Relaxed structures from a DFT study of Ag on Pt's site at the intrinsic stacking fault on (111) in Pt (Fm-3m)

They can include metastable forms and reference structures, such as a clean host or a free molecule. Learned potentials proposed many of the starting structures, and made any amorphous part.

A guest at one site (AgPt131), relaxed in r2SCAN:
132
Lattice="8.3613 -4.8274 0 0 9.6548 0 0 0 25.1164" pbc="T T T"
Pt 5.575 -3.219 2.235
Pt 1.394 -0.804 2.24
Pt 4.181 -0.805 2.238
Pt 6.969 -0.805 2.235
Pt 0.001 1.609 2.24
Pt 2.786 1.609 2.24
Pt 5.573 1.608 2.235
Pt 1.394 4.023 2.238
Pt 4.18 4.023 2.235
Pt 6.967 4.023 2.238
Pt 0 6.437 2.235
Pt 2.787 6.437 2.235
Pt 6.969 -4.022 4.515
Pt 2.785 -1.608 4.515
Pt 5.569 -1.606 4.509
Pt 1.394 0.805 4.524
Pt 4.179 0.806 4.515
Pt 6.968 0.805 4.512
Pt 0 3.216 4.515
Pt 2.787 3.216 4.515
Pt 5.579 3.221 4.509
Pt 1.394 5.626 4.509
Pt 4.181 5.632 4.512
Pt 0.002 8.047 4.515
Pt 4.177 -2.412 6.786
Pt 6.959 -2.408 6.774
Pt 0.002 0.001 6.799
Pt 2.786 0.001 6.799
Pt 5.571 0.003 6.786
Pt 1.394 2.412 6.799
Pt 4.19 2.419 6.774
Pt 6.971 2.415 6.786
Pt -0.001 4.823 6.786
Pt 2.788 4.823 6.786
Pt 5.577 4.83 6.786
Pt 1.394 7.231 6.774
Pt 5.579 -3.22 9.051
Pt 8.36 -3.217 9.062
Pt 4.178 -0.803 9.06
Pt 6.971 -0.808 9.051
Pt 2.788 1.61 9.062
Pt 5.57 1.608 9.051
Pt 1.394 4.02 9.06
Pt 4.177 4.02 9.051
Pt 6.97 4.024 9.06
Pt 0.001 6.441 9.051
Pt 2.786 6.441 9.051
Pt 1.394 8.849 9.062
Pt 6.968 0.805 11.347
Pt 4.181 5.632 11.347
Pt 5.572 -1.608 11.35
Pt 8.352 -1.596 11.356
Ag 1.394 0.805 11.386
Pt 4.196 0.807 11.356
Pt 2.797 3.231 11.356
Pt 5.577 3.22 11.35
Pt 8.355 3.204 11.356
Pt 1.394 5.629 11.35
Pt 6.952 5.634 11.356
Pt 2.793 8.031 11.356
Pt 5.571 -3.217 13.684
Pt 8.343 -3.208 13.698
Pt 4.171 -0.799 13.68
Pt 6.965 -0.802 13.684
Pt 2.805 1.62 13.698
Pt 5.577 1.61 13.684
Pt 1.394 4.011 13.68
Pt 4.183 4.025 13.684
Pt 6.978 4.029 13.68
Pt 0 6.433 13.684
Pt 2.788 6.433 13.684
Pt 1.394 8.829 13.698
Pt 2.792 -1.608 15.991
Pt 5.578 -1.611 15.981
Pt 1.394 0.805 15.977
Pt 4.182 0.8 15.991
Pt 6.968 0.805 15.985
Pt 0.003 3.222 15.991
Pt 2.784 3.222 15.991
Pt 5.57 3.216 15.981
Pt 8.356 3.219 15.991
Pt 1.394 5.636 15.981
Pt 4.181 5.632 15.985
Pt 6.966 5.627 15.991
Pt 4.183 -2.414 18.252
Pt 6.969 -2.415 18.253
Pt 0.001 0.001 18.253
Pt 2.786 0.001 18.253
Pt 5.576 -0.002 18.252
Pt 1.394 2.413 18.253
Pt 4.179 2.413 18.253
Pt 6.965 2.413 18.252
Pt 0.001 4.83 18.252
Pt 2.786 4.83 18.252
Pt 5.573 4.825 18.252
Pt 1.394 7.243 18.253
Pt 5.575 -3.219 20.524
Pt 1.394 -0.805 20.526
Pt 4.181 -0.805 20.525
Pt 6.968 -0.805 20.524
Pt 0 1.609 20.526
Pt 2.787 1.609 20.526
Pt 5.574 1.609 20.524
Pt 1.394 4.023 20.525
Pt 4.18 4.023 20.524
Pt 6.967 4.023 20.525
Pt 0 6.437 20.524
Pt 2.787 6.437 20.524
Pt 6.968 -4.023 22.802
Pt 2.787 -1.609 22.802
Pt 5.575 -1.61 22.801
Pt 1.394 0.805 22.804
Pt 4.18 0.804 22.802
Pt 6.968 0.805 22.799
Pt 0.001 3.218 22.802
Pt 2.787 3.218 22.802
Pt 5.574 3.218 22.801
Pt 1.394 5.633 22.801
Pt 4.181 5.632 22.799
Pt 0 8.046 22.802
Pt 4.181 -2.414 25.076
Pt 6.968 -2.414 25.077
Pt 0 0 25.081
Pt 2.787 0 25.081
Pt 5.574 0 25.076
Pt 1.394 2.414 25.081
Pt 4.18 2.413 25.077
Pt 6.967 2.414 25.076
Pt 0 4.828 25.076
Pt 2.787 4.828 25.076
Pt 5.574 4.827 25.076
Pt 1.394 7.242 25.077

A guest at one site (AgPt131), relaxed in r2SCAN:
132
Lattice="8.3613 -4.8274 0 0 9.6548 0 0 0 25.1164" pbc="T T T"
Pt 5.574 -3.218 2.235
Pt 1.395 -0.804 2.237
Pt 4.179 -0.804 2.237
Pt 6.963 -0.802 2.232
Pt 0.002 1.61 2.237
Pt 2.787 1.609 2.246
Pt 5.573 1.61 2.237
Pt 1.394 4.021 2.237
Pt 4.181 4.021 2.237
Pt 6.972 4.026 2.232
Pt 0 6.437 2.235
Pt 2.787 6.431 2.232
Pt 6.971 -4.019 4.514
Pt 5.569 -1.608 4.514
Pt 8.349 -1.602 4.5
Pt 1.394 0.805 4.524
Pt 4.18 0.805 4.524
Pt 6.964 0.808 4.514
Pt 2.787 3.217 4.524
Pt 5.586 3.225 4.5
Pt 1.392 5.627 4.514
Pt 4.182 5.627 4.514
Pt 0.005 8.047 4.514
Pt 2.787 8.032 4.5
Pt 4.181 -2.408 6.785
Pt 6.973 -2.417 6.785
Pt 0.001 0.001 6.794
Pt 2.787 -0.002 6.788
Pt 5.573 0.001 6.794
Pt 1.392 2.415 6.788
Pt 4.182 2.415 6.788
Pt 6.963 2.411 6.785
Pt 0.005 4.824 6.785
Pt 2.787 4.826 6.794
Pt 5.569 4.824 6.785
Pt 1.393 7.247 6.785
Pt 5.574 -3.218 9.049
Pt 0 6.437 9.049
Pt 8.354 -3.22 9.057
Pt 4.186 -0.81 9.057
Pt 6.972 -0.807 9.051
Ag 2.787 1.609 9.086
Pt 5.581 1.607 9.057
Pt 1.392 4.03 9.057
Pt 4.182 4.03 9.057
Pt 6.964 4.021 9.051
Pt 2.787 6.441 9.051
Pt 1.389 8.845 9.057
Pt 2.787 -1.598 11.35
Pt 0.01 3.213 11.35
Pt 5.564 3.213 11.35
Pt 5.578 -1.612 11.352
Pt 1.374 0.793 11.373
Pt 4.2 0.793 11.373
Pt 6.972 0.803 11.352
Pt 2.787 3.241 11.373
Pt 8.358 3.215 11.352
Pt 1.393 5.637 11.352
Pt 4.181 5.637 11.352
Pt 6.963 5.63 11.352
Pt 5.574 -3.218 13.686
Pt 8.358 -3.212 13.693
Pt 4.177 -0.81 13.693
Pt 6.962 -0.801 13.681
Pt 2.787 1.609 13.68
Pt 5.577 1.615 13.693
Pt 1.387 4.022 13.693
Pt 4.187 4.022 13.693
Pt 6.974 4.026 13.681
Pt 0 6.437 13.686
Pt 2.787 6.429 13.681
Pt 1.397 8.845 13.693
Pt 6.97 -4.021 15.985
Pt 5.572 -1.608 15.985
Pt 8.357 -1.606 15.989
Pt 1.396 0.806 15.986
Pt 4.179 0.806 15.986
Pt 6.966 0.806 15.985
Pt 2.787 3.216 15.986
Pt 5.579 3.221 15.989
Pt 1.393 5.629 15.985
Pt 4.181 5.629 15.985
Pt 0.002 8.046 15.985
Pt 2.787 8.04 15.989
Pt 4.181 -2.414 18.252
Pt 6.968 -2.414 18.252
Pt 0 0 18.252
Pt 2.787 0 18.253
Pt 5.574 0 18.252
Pt 1.393 2.414 18.253
Pt 4.181 2.414 18.253
Pt 6.968 2.414 18.252
Pt 0 4.827 18.252
Pt 2.787 4.827 18.252
Pt 5.574 4.827 18.252
Pt 1.394 7.241 18.252
Pt 5.574 -3.218 20.521
Pt 1.393 -0.804 20.525
Pt 4.181 -0.804 20.525
Pt 6.969 -0.805 20.523
Pt 0.001 1.608 20.525
Pt 2.787 1.609 20.526
Pt 5.574 1.608 20.525
Pt 1.394 4.023 20.525
Pt 4.18 4.023 20.525
Pt 6.967 4.022 20.523
Pt 0 6.437 20.521
Pt 2.787 6.438 20.523
Pt 6.967 -4.023 22.799
Pt 2.787 -1.609 22.8
Pt 5.575 -1.609 22.799
Pt 1.393 0.804 22.804
Pt 4.181 0.804 22.804
Pt 6.968 0.804 22.799
Pt 0.001 3.218 22.8
Pt 2.787 3.219 22.804
Pt 5.574 3.218 22.8
Pt 1.394 5.633 22.799
Pt 4.18 5.633 22.799
Pt -0.001 8.046 22.799
Pt 4.181 -2.413 25.074
Pt 6.968 -2.415 25.074
Pt 2.787 0.001 25.079
Pt 5.575 -0.001 25.078
Pt 1.394 2.413 25.079
Pt 4.18 2.413 25.079
Pt 6.967 2.413 25.074
Pt 0.001 4.827 25.074
Pt 2.787 4.829 25.078
Pt 5.573 4.827 25.074
Pt 8.36 4.827 25.078
Pt 1.393 7.242 25.074

A guest at one site (AgPt131), relaxed in r2SCAN:
132
Lattice="8.3613 -4.8274 0 0 9.6548 0 0 0 25.1164" pbc="T T T"
Pt 5.56 -3.21 2.223
Pt 1.393 -0.804 2.241
Pt 4.177 -0.8 2.238
Pt 6.966 -0.81 2.238
Pt 0 1.608 2.241
Pt 2.801 1.617 2.223
Pt 5.58 1.61 2.238
Pt 1.395 4.017 2.238
Pt 4.185 4.027 2.238
Pt 6.969 4.023 2.241
Pt 0 6.42 2.223
Pt 2.781 6.438 2.238
Pt 6.962 -4.019 4.504
Pt 2.784 -1.607 4.521
Pt 5.577 -1.61 4.516
Pt 1.4 0.808 4.504
Pt 4.178 0.803 4.516
Pt 6.968 0.807 4.516
Pt 0 3.215 4.521
Pt 2.785 3.217 4.516
Pt 5.577 3.22 4.521
Pt 1.394 5.635 4.516
Pt 4.183 5.63 4.516
Pt 0 8.038 4.504
Pt 4.18 -2.413 6.789
Pt 6.965 -2.41 6.789
Ag 0 0 6.782
Pt 2.792 0.001 6.789
Pt 5.574 0 6.79
Pt 1.397 2.418 6.789
Pt 4.182 2.414 6.789
Pt 6.966 2.409 6.789
Pt 0 4.826 6.789
Pt 2.787 4.827 6.79
Pt 5.569 4.828 6.789
Pt 1.395 7.236 6.789
Pt 5.576 -3.219 9.051
Pt 1.397 -0.807 9.063
Pt 4.177 -0.802 9.057
Pt 6.968 -0.809 9.057
Pt 0 1.613 9.063
Pt 2.785 1.608 9.051
Pt 5.578 1.611 9.057
Pt 1.394 4.019 9.057
Pt 4.184 4.025 9.057
Pt 6.964 4.021 9.063
Pt 0 6.439 9.051
Pt 2.783 6.438 9.057
Pt 6.971 -4.025 11.349
Pt 1.39 0.803 11.349
Pt 0 8.049 11.349
Pt 2.807 -1.621 11.37
Pt 5.584 -1.611 11.356
Pt 4.174 0.797 11.356
Pt 6.964 0.814 11.356
Pt 0 3.242 11.37
Pt 2.777 3.216 11.356
Pt 5.554 3.207 11.37
Pt 1.397 5.642 11.356
Pt 4.187 5.624 11.356
Pt 5.573 -3.218 13.686
Pt 1.393 -0.804 13.682
Pt 4.181 -0.804 13.691
Pt 6.968 -0.805 13.691
Pt 0 1.608 13.682
Pt 2.788 1.61 13.686
Pt 5.574 1.609 13.691
Pt 1.394 4.023 13.691
Pt 4.181 4.023 13.691
Pt 6.969 4.023 13.682
Pt 0 6.436 13.686
Pt 2.787 6.436 13.691
Pt 6.968 -4.023 15.984
Pt 2.784 -1.608 15.986
Pt 5.573 -1.609 15.987
Pt 1.394 0.805 15.984
Pt 4.181 0.806 15.987
Pt 6.968 0.804 15.987
Pt 0 3.215 15.986
Pt 2.788 3.218 15.987
Pt 5.577 3.22 15.986
Pt 1.393 5.631 15.987
Pt 4.18 5.633 15.987
Pt 0 8.045 15.984
Pt 0 0 18.25
Pt 4.181 -2.414 18.251
Pt 6.968 -2.414 18.252
Pt 2.786 0 18.252
Pt 5.574 0 18.252
Pt 1.393 2.413 18.252
Pt 4.181 2.414 18.251
Pt 6.968 2.414 18.252
Pt 0 4.827 18.251
Pt 2.787 4.827 18.252
Pt 5.575 4.827 18.252
Pt 1.393 7.242 18.252
Pt 5.574 -3.218 20.523
Pt 1.393 -0.804 20.525
Pt 4.181 -0.805 20.523
Pt 6.968 -0.805 20.523
Pt 0 1.609 20.525
Pt 2.787 1.609 20.523
Pt 5.574 1.609 20.523
Pt 1.393 4.023 20.523
Pt 4.181 4.023 20.523
Pt 6.968 4.023 20.525
Pt 0 6.436 20.523
Pt 2.787 6.437 20.523
Pt 6.968 -4.023 22.8
Pt 2.788 -1.61 22.801
Pt 5.575 -1.609 22.799
Pt 1.393 0.805 22.8
Pt 4.181 0.804 22.799
Pt 6.967 0.805 22.799
Pt 0 3.219 22.801
Pt 2.787 3.218 22.799
Pt 5.573 3.218 22.801
Pt 1.394 5.632 22.799
Pt 4.181 5.631 22.799
Pt 0 8.046 22.8
Pt 4.176 -2.411 25.073
Pt 6.967 -2.415 25.076
Pt 0 0 25.08
Pt 2.786 0.001 25.076
Pt 5.574 0 25.077
Pt 1.394 2.412 25.076
Pt 4.185 2.416 25.073
Pt 6.969 2.414 25.076
Pt 0 4.822 25.073
Pt 2.787 4.827 25.077
Pt 5.575 4.829 25.076
Pt 1.392 7.242 25.076

A guest at one site (AgPt131), relaxed in r2SCAN:
132
Lattice="8.3613 -4.8274 0 0 9.6548 0 0 0 25.1164" pbc="T T T"
Pt 5.574 -3.218 2.239
Pt 8.355 -3.218 2.238
Pt 4.184 -0.81 2.238
Pt 6.968 -0.805 2.238
Ag 2.787 1.609 2.239
Pt 5.58 1.609 2.238
Pt 1.39 4.028 2.238
Pt 4.184 4.028 2.238
Pt 6.968 4.023 2.238
Pt 0 6.437 2.239
Pt 2.787 6.436 2.238
Pt 1.39 8.845 2.238
Pt 6.971 -4.021 4.516
Pt 2.787 -1.607 4.511
Pt 5.571 -1.608 4.516
Pt 1.388 0.801 4.525
Pt 4.186 0.801 4.525
Pt 6.965 0.807 4.516
Pt 0.002 3.217 4.511
Pt 2.787 3.224 4.525
Pt 5.572 3.217 4.511
Pt 1.393 5.628 4.516
Pt 4.181 5.628 4.516
Pt 0.003 8.047 4.516
Pt 4.182 -2.409 6.789
Pt 6.971 -2.418 6.789
Pt 2.787 0.001 6.786
Pt 5.587 -0.008 6.803
Pt 1.395 2.413 6.786
Pt 4.18 2.413 6.786
Pt 6.964 2.41 6.789
Pt 0.005 4.826 6.789
Pt 2.787 4.843 6.803
Pt 5.569 4.826 6.789
Pt 8.348 4.82 6.803
Pt 1.392 7.246 6.789
Pt 5.574 -3.218 9.056
Pt 1.393 -0.803 9.058
Pt 4.181 -0.803 9.058
Pt 6.973 -0.808 9.061
Pt 0.001 1.608 9.058
Pt 2.787 1.609 9.055
Pt 5.573 1.608 9.058
Pt 1.396 4.022 9.058
Pt 4.179 4.022 9.058
Pt 6.962 4.02 9.061
Pt 0 6.437 9.056
Pt 2.787 6.443 9.061
Pt 6.968 -4.022 11.357
Pt 5.574 -1.609 11.357
Pt 8.36 -1.608 11.355
Pt 1.393 0.805 11.356
Pt 4.181 0.805 11.356
Pt 6.968 0.805 11.357
Pt 2.787 3.218 11.356
Pt 5.576 3.219 11.355
Pt 1.393 5.631 11.357
Pt 4.181 5.631 11.357
Pt 0.001 8.046 11.357
Pt 2.787 8.044 11.355
Pt 5.574 -3.218 13.686
Pt 1.394 -0.804 13.686
Pt 4.18 -0.804 13.686
Pt 6.967 -0.804 13.685
Pt 0.001 1.609 13.686
Pt 2.787 1.609 13.686
Pt 5.574 1.609 13.686
Pt 1.394 4.022 13.686
Pt 4.18 4.022 13.686
Pt 6.968 4.023 13.685
Pt 0 6.437 13.686
Pt 2.787 6.436 13.685
Pt 6.968 -4.022 15.983
Pt 5.573 -1.609 15.983
Pt 8.36 -1.609 15.984
Pt 1.394 0.805 15.986
Pt 4.18 0.805 15.986
Pt 6.967 0.805 15.983
Pt 2.787 3.218 15.986
Pt 5.575 3.219 15.984
Pt 1.393 5.631 15.983
Pt 4.181 5.631 15.983
Pt 0.001 8.046 15.983
Pt 2.787 8.045 15.984
Pt 4.181 -2.413 18.249
Pt 6.968 -2.414 18.249
Pt 6.968 2.413 18.249
Pt 0 4.828 18.249
Pt 5.574 4.828 18.249
Pt 1.393 7.241 18.249
Pt 2.787 0 18.25
Pt 5.575 -0.001 18.251
Pt 1.394 2.414 18.25
Pt 4.18 2.414 18.25
Pt 2.787 4.829 18.251
Pt 8.36 4.827 18.251
Pt 5.574 -3.218 20.523
Pt 1.395 -0.804 20.521
Pt 4.179 -0.804 20.521
Pt 6.964 -0.802 20.519
Pt 0.001 1.61 20.521
Pt 2.787 1.609 20.526
Pt 5.573 1.61 20.521
Pt 1.394 4.021 20.521
Pt 4.181 4.021 20.521
Pt 6.972 4.025 20.519
Pt 0 6.437 20.523
Pt 2.787 6.432 20.519
Pt 6.971 -4.019 22.801
Pt 5.569 -1.608 22.801
Pt 8.349 -1.602 22.787
Pt 1.394 0.805 22.805
Pt 4.18 0.805 22.805
Pt 6.964 0.808 22.801
Pt 2.787 3.217 22.805
Pt 5.587 3.225 22.787
Pt 1.392 5.627 22.801
Pt 4.182 5.627 22.801
Pt 0.005 8.047 22.801
Pt 2.787 8.031 22.787
Pt 4.181 -2.411 25.078
Pt 6.97 -2.416 25.078
Pt 0.003 0.001 25.083
Pt 2.787 -0.006 25.069
Pt 5.572 0.001 25.083
Pt 1.388 2.417 25.069
Pt 4.186 2.417 25.069
Pt 6.965 2.412 25.078
Pt 0.003 4.826 25.078
Pt 2.787 4.824 25.083
Pt 5.571 4.826 25.078
Pt 1.393 7.244 25.078

A guest at one site (AgPt131), relaxed in r2SCAN:
132
Lattice="8.3613 -4.8274 0 0 9.6548 0 0 0 25.1164" pbc="T T T"
Pt 5.577 -3.22 2.234
Pt 1.399 -0.808 2.248
Pt 4.178 -0.803 2.239
Pt 6.968 -0.808 2.239
Pt 0 1.615 2.248
Pt 2.784 1.608 2.234
Pt 5.577 1.61 2.239
Pt 1.394 4.02 2.239
Pt 4.183 4.025 2.239
Pt 6.962 4.02 2.248
Pt 0 6.44 2.234
Pt 2.784 6.438 2.239
Pt 6.969 -4.023 4.513
Pt 2.799 -1.616 4.531
Pt 5.579 -1.61 4.516
Pt 1.393 0.804 4.513
Pt 4.177 0.801 4.516
Pt 6.966 0.809 4.516
Pt 0 3.232 4.531
Pt 2.783 3.217 4.516
Pt 5.562 3.211 4.531
Pt 1.395 5.636 4.516
Pt 4.184 5.629 4.516
Pt 0 8.047 4.513
Pt 4.186 -2.417 6.794
Pt 6.97 -2.414 6.791
Pt 0 0 6.787
Pt 2.786 -0.001 6.791
Pt 5.574 0 6.79
Pt 1.392 2.413 6.791
Pt 4.176 2.411 6.794
Pt 6.967 2.415 6.791
Pt 0 4.833 6.794
Pt 2.787 4.827 6.79
Pt 5.576 4.826 6.791
Pt 1.394 7.243 6.791
Pt 5.574 -3.218 9.056
Pt 1.394 -0.805 9.057
Pt 4.181 -0.804 9.057
Pt 6.967 -0.805 9.057
Pt 0 1.609 9.057
Pt 2.787 1.609 9.056
Pt 5.574 1.609 9.057
Pt 1.394 4.023 9.057
Pt 4.181 4.023 9.057
Pt 6.968 4.023 9.057
Pt 0 6.436 9.056
Pt 2.787 6.436 9.057
Pt 6.968 -4.023 11.354
Pt 2.788 -1.61 11.356
Pt 5.575 -1.609 11.355
Pt 1.393 0.804 11.354
Pt 4.18 0.804 11.355
Pt 6.968 0.805 11.355
Pt 0 3.219 11.356
Pt 2.786 3.218 11.355
Pt 5.573 3.218 11.356
Pt 1.394 5.633 11.355
Pt 4.181 5.631 11.355
Pt 0 8.046 11.354
Pt 5.573 -3.218 13.684
Pt 1.393 -0.804 13.686
Pt 4.18 -0.804 13.685
Pt 6.968 -0.805 13.685
Pt 0 1.609 13.686
Pt 2.788 1.61 13.684
Pt 5.575 1.609 13.685
Pt 1.394 4.022 13.685
Pt 4.181 4.023 13.685
Pt 6.968 4.023 13.686
Pt 0 6.435 13.684
Pt 2.786 6.437 13.685
Pt 6.968 -4.023 15.983
Pt 2.787 -1.609 15.984
Pt 5.574 -1.609 15.983
Pt 1.394 0.805 15.983
Pt 4.181 0.804 15.983
Pt 6.967 0.805 15.983
Pt 0 3.219 15.984
Pt 2.787 3.218 15.983
Pt 5.574 3.218 15.984
Pt 1.394 5.632 15.983
Pt 4.181 5.632 15.983
Pt 0 8.046 15.983
Pt 4.176 -2.411 18.246
Pt 6.967 -2.415 18.249
Pt 2.786 0.001 18.249
Pt 1.394 2.412 18.249
Pt 4.186 2.417 18.246
Pt 6.97 2.414 18.249
Pt 0 4.822 18.246
Pt 5.576 4.829 18.249
Pt 1.392 7.242 18.249
Pt 0 0 18.253
Pt 5.574 0 18.25
Pt 2.787 4.827 18.25
Pt 5.562 -3.211 20.509
Pt 1.393 -0.804 20.527
Pt 4.177 -0.801 20.524
Pt 6.966 -0.809 20.524
Pt 0 1.608 20.527
Pt 2.799 1.616 20.509
Pt 5.579 1.61 20.524
Pt 1.395 4.018 20.524
Pt 4.184 4.026 20.524
Pt 6.969 4.023 20.527
Pt 0 6.423 20.509
Pt 2.783 6.438 20.524
Pt 6.962 -4.02 22.792
Pt 2.784 -1.608 22.806
Pt 5.577 -1.61 22.801
Pt 1.399 0.808 22.792
Pt 4.178 0.803 22.801
Pt 6.968 0.808 22.801
Pt 0 3.215 22.806
Pt 2.784 3.217 22.801
Pt 5.577 3.22 22.806
Pt 1.394 5.635 22.801
Pt 4.183 5.63 22.801
Pt 0 8.039 22.792
Pt 4.181 -2.414 25.078
Pt 6.965 -2.408 25.078
Ag 0 0 25.078
Pt 2.793 0 25.078
Pt 5.574 0 25.078
Pt 1.397 2.419 25.078
Pt 4.181 2.414 25.078
Pt 6.965 2.408 25.078
Pt 0 4.827 25.078
Pt 2.787 4.827 25.078
Pt 5.568 4.827 25.078
Pt 1.397 7.236 25.078
